Relaxed structures: C2/m In2Si2O7(010) on P42/mnm SnO2(110)

2 cells of In2Si2O7(010) on 3 of SnO2(110), with [101] along [1-11]; the film is strained by +4.1% and +1.9% in the plane and −2.6% along its normal. The learned potential PET-MAD placed the film on the substrate, for up to three pairs of terminations. DFT then relaxed up to 6 Å on each side of the interface, with the rest of the substrate held and the rest of the film rigid, and the same atoms of each slab alone.

The interface (20 In, 142 O, 20 Si and 36 Sn atoms), relaxed in r2SCAN+rVV10:
218
Lattice="3.2048 6.7203 0 -6.4097 6.7203 0 0 0 53.76" pbc="T T F"
O -0.001 0 6.59
O -3.206 6.721 6.59
O -0.001 6.721 6.59
O -1.602 2.111 7.764
O -1.603 4.6 7.761
O 1.602 4.6 7.761
Sn -4.808 6.716 7.756
Sn -1.603 6.716 7.756
Sn 1.602 6.716 7.756
O -4.807 8.831 7.764
O -1.602 8.831 7.764
O -1.603 11.32 7.761
Sn -0.001 3.356 8.026
Sn -3.206 10.076 8.026
Sn -0.001 10.076 8.026
O -3.203 6.716 9.204
O 0.001 6.716 9.204
O -3.203 13.437 9.204
O 0 3.359 10.019
O -3.205 10.08 10.019
O 0 10.08 10.019
Sn -3.205 6.718 11.25
Sn 0 6.718 11.25
Sn -3.205 13.438 11.25
Sn -1.603 3.358 11.339
Sn 1.602 3.358 11.339
O -4.807 5.403 11.298
O -1.603 5.403 11.298
O 1.602 5.403 11.298
O -4.807 8.033 11.297
O -1.602 8.033 11.297
O 1.603 8.033 11.297
Sn -1.603 10.078 11.339
O -3.205 3.36 12.596
O 0 3.36 12.596
O -3.205 10.08 12.596
O 0 0 13.344
O -3.205 6.72 13.344
O 0 6.72 13.344
O -1.602 2.054 14.65
Sn -3.205 3.36 14.65
Sn 0 3.36 14.65
O -1.602 4.666 14.65
O 1.602 4.666 14.65
Sn -4.807 6.72 14.65
Sn -1.602 6.72 14.65
Sn 1.602 6.72 14.65
O -4.807 8.774 14.65
O -1.602 8.774 14.65
Sn -3.205 10.08 14.65
O -1.602 11.386 14.65
O 0 0 15.956
O -3.205 6.72 15.956
O 0 6.72 15.956
O -3.205 3.36 16.704
O 0 3.36 16.704
O -3.205 10.08 16.704
Sn 0 0 18.01
Sn -1.602 3.36 18.01
Sn 1.602 3.36 18.01
O -4.807 5.414 18.01
O -1.602 5.414 18.01
O 1.602 5.414 18.01
Sn -3.205 6.72 18.01
Sn 0 6.72 18.01
O -4.807 8.026 18.01
O -1.602 8.026 18.01
O 1.602 8.026 18.01
Sn -1.602 10.08 18.01
O -3.205 3.36 19.316
O 0 3.36 19.316
O -3.205 10.08 19.316
O 0 0 20.064
O -3.205 6.72 20.064
O 0 6.72 20.064
Sn -3.214 3.37 21.29
O 1.605 4.674 21.322
Sn -1.603 6.716 21.314
O -4.81 8.76 21.34
O -1.614 11.385 21.305
Sn 0.036 3.363 21.397
O -1.582 4.659 21.38
Sn -4.852 6.71 21.391
Sn 1.648 6.714 21.421
O -1.598 8.76 21.373
Sn -3.216 10.079 21.405
O -1.594 2.063 21.461
O -3.228 6.692 22.644
O -0.006 6.645 22.654
O -6.389 6.7 22.787
O -3.264 3.487 23.275
O -3.281 10.11 23.424
O 0.121 3.391 23.494
Sn -1.641 3.272 24.444
Sn -3.227 6.704 24.628
Sn -0.054 6.679 24.646
O -1.64 7.962 24.572
Sn -1.65 10.073 24.58
O 1.59 7.881 24.734
O -1.657 5.399 24.814
O -4.805 5.451 24.902
O 1.502 5.426 25.151
Sn 3.193 6.699 25.242
O -4.75 8.011 25.224
Sn 1.42 3.406 25.349
O -0.007 9.728 25.702
O -3.044 10.018 25.975
O -0.487 3.21 26.06
O 0.024 0.133 27.28
O -1.777 7.292 27.302
In -2.205 3.109 27.486
O 1.547 3.616 27.532
In -3.226 8.763 27.587
O -3.656 4.507 27.861
O 0.086 5.701 28.347
Si -0.848 7.027 28.637
Si 0.6 4.201 28.709
Si -5.862 6.965 28.822
O 0.22 8.292 28.755
O -0.74 3.281 28.939
O -4.596 8.002 28.955
O -2.286 9.682 29.182
Si -1.256 10.963 29.208
O -2.194 12.261 29.493
O -0.557 0.616 29.987
O -1.753 6.874 29.968
O 1.461 4.177 30.12
O -3.387 3.979 30.416
In -1.881 2.306 30.503
In -3.715 9.164 30.634
In -2.509 5.626 31.423
In 2.23 5.742 31.393
O -1.09 3.871 31.748
O -4.088 7.482 31.751
O 0.711 7.463 31.757
O -2.788 10.643 31.809
O 0.608 2.339 33.069
Si -0.144 3.789 33.071
O -3.777 4.93 33.071
O 1.03 4.93 33.071
O -1.418 6.466 33.071
Si -5.051 7.607 33.07
Si -0.244 7.607 33.07
O -0.994 9.059 33.069
Si -1.746 10.509 33.071
O -3.02 13.186 33.071
O -1.104 3.908 34.394
O -4.09 7.488 34.393
O 0.717 7.488 34.393
O -2.706 10.628 34.394
In -2.598 5.698 34.704
In 2.209 5.698 34.704
In -1.796 2.338 35.636
In -3.399 9.058 35.636
O -0.303 0.548 35.947
O -3.29 4.127 35.947
O 1.518 4.127 35.947
O -1.906 7.269 35.947
O -0.617 3.105 37.27
Si 0.557 4.247 37.27
O -5 5.699 37.269
O -0.193 5.699 37.269
Si -5.753 7.149 37.27
Si -0.945 7.149 37.27
O -4.578 8.29 37.27
O 0.229 8.29 37.27
O -2.219 9.826 37.27
Si -1.045 10.967 37.27
O -0.303 0.548 38.593
O -3.289 4.128 38.593
O 1.518 4.128 38.593
O -1.905 7.268 38.593
In -1.797 2.338 38.904
In -3.399 9.058 38.904
In -2.598 5.698 39.836
In 2.21 5.698 39.836
O -1.104 3.908 40.147
O -4.091 7.487 40.146
O 0.716 7.487 40.146
O -2.707 10.629 40.147
O 0.608 2.339 41.468
Si -0.144 3.789 41.469
O -3.777 4.93 41.469
O 1.03 4.93 41.469
O -1.418 6.466 41.47
Si -5.051 7.607 41.469
Si -0.244 7.607 41.469
O -0.994 9.059 41.468
Si -1.746 10.509 41.469
O -3.02 13.186 41.47
O -1.123 3.911 42.772
O -4.074 7.487 42.773
O 0.733 7.487 42.773
O -2.725 10.631 42.772
In -2.599 5.699 43.128
In 2.208 5.699 43.128
In -1.799 2.341 43.981
In -3.402 9.061 43.981
O -0.343 0.44 44.479
O -3.251 4.227 44.475
O 1.556 4.227 44.475
O -1.945 7.161 44.479
O -0.62 3.205 45.552
O -4.575 8.187 45.551
O 0.233 8.187 45.551
O -2.223 9.926 45.552
Si 0.616 4.262 45.824
Si -5.81 7.128 45.824
Si -1.003 7.128 45.824
Si -0.986 10.982 45.824
O -4.999 5.695 46.041
O -0.192 5.695 46.041
In -1.797 2.338 47.02
In -3.4 9.058 47.02
O -0.287 0.881 47.126
O -3.305 3.79 47.129
O 1.502 3.79 47.129
O -1.89 7.601 47.126

The strained slab of C2/m In2Si2O7(010) alone (20 In, 70 O and 20 Si atoms), relaxed in r2SCAN+rVV10:
110
Lattice="3.2048 6.7203 0 -6.4097 6.7203 0 0 0 33.6" pbc="T T F"
O -0.282 0.878 6.945
O -3.303 3.792 6.947
O 1.504 3.793 6.946
O -1.884 7.599 6.946
In -1.793 2.335 7.051
In -3.395 9.055 7.05
O -4.997 5.696 8.031
O -0.19 5.695 8.031
Si 0.617 4.263 8.249
Si -5.806 7.128 8.249
Si -0.998 7.128 8.249
Si -0.986 10.983 8.249
O -0.624 3.208 8.521
O -4.565 8.184 8.521
O 0.242 8.184 8.521
O -2.227 9.928 8.521
O -0.331 0.444 9.601
O -3.256 4.227 9.602
O 1.551 4.227 9.602
O -1.933 7.164 9.601
In -1.797 2.339 10.093
In -3.399 9.06 10.093
In -2.595 5.698 10.941
In 2.212 5.697 10.941
O -1.117 3.913 11.294
O -4.072 7.483 11.294
O 0.736 7.483 11.294
O -2.72 10.633 11.294
O 0.612 2.339 12.598
Si -0.141 3.789 12.599
O -3.774 4.93 12.599
O 1.033 4.93 12.599
O -1.415 6.466 12.599
Si -5.048 7.607 12.599
Si -0.241 7.607 12.599
O -0.991 9.059 12.598
Si -1.743 10.51 12.599
O -3.017 13.186 12.599
O -1.101 3.908 13.922
O -4.087 7.488 13.922
O 0.72 7.488 13.922
O -2.703 10.628 13.922
In -2.595 5.698 14.233
In 2.213 5.698 14.233
In -1.793 2.338 15.165
In -3.396 9.058 15.165
O -0.3 0.548 15.476
O -3.287 4.127 15.475
O 1.521 4.127 15.475
O -1.902 7.269 15.476
O -0.614 3.106 16.799
Si 0.561 4.247 16.798
O -4.997 5.699 16.797
O -0.19 5.699 16.797
Si -5.749 7.149 16.798
Si -0.942 7.149 16.798
O -4.575 8.29 16.798
O 0.232 8.29 16.798
O -2.216 9.826 16.799
Si -1.042 10.967 16.798
O -0.3 0.548 18.121
O -3.286 4.128 18.121
O 1.521 4.128 18.121
O -1.902 7.268 18.121
In -1.793 2.338 18.432
In -3.396 9.058 18.432
In -2.594 5.698 19.364
In 2.213 5.698 19.364
O -1.101 3.908 19.675
O -4.088 7.487 19.674
O 0.72 7.487 19.674
O -2.704 10.629 19.675
O 0.612 2.339 20.997
Si -0.141 3.789 20.998
O -3.774 4.93 20.998
O 1.033 4.93 20.998
O -1.415 6.466 20.998
Si -5.048 7.607 20.998
Si -0.241 7.607 20.998
O -0.991 9.059 20.997
Si -1.743 10.51 20.998
O -3.017 13.186 20.998
O -1.12 3.911 22.301
O -4.071 7.487 22.302
O 0.736 7.487 22.302
O -2.722 10.631 22.301
In -2.596 5.699 22.656
In 2.211 5.699 22.656
In -1.796 2.341 23.51
In -3.399 9.061 23.51
O -0.34 0.44 24.007
O -3.248 4.227 24.003
O 1.559 4.227 24.003
O -1.942 7.161 24.007
O -0.617 3.206 25.08
O -4.571 8.187 25.079
O 0.236 8.187 25.079
O -2.22 9.926 25.08
Si 0.619 4.262 25.353
Si -5.807 7.128 25.353
Si -0.999 7.128 25.353
Si -0.983 10.982 25.353
O -4.996 5.695 25.569
O -0.189 5.695 25.569
In -1.794 2.338 26.548
In -3.397 9.058 26.548
O -0.284 0.881 26.655
O -3.302 3.79 26.657
O 1.505 3.79 26.657
O -1.887 7.601 26.655
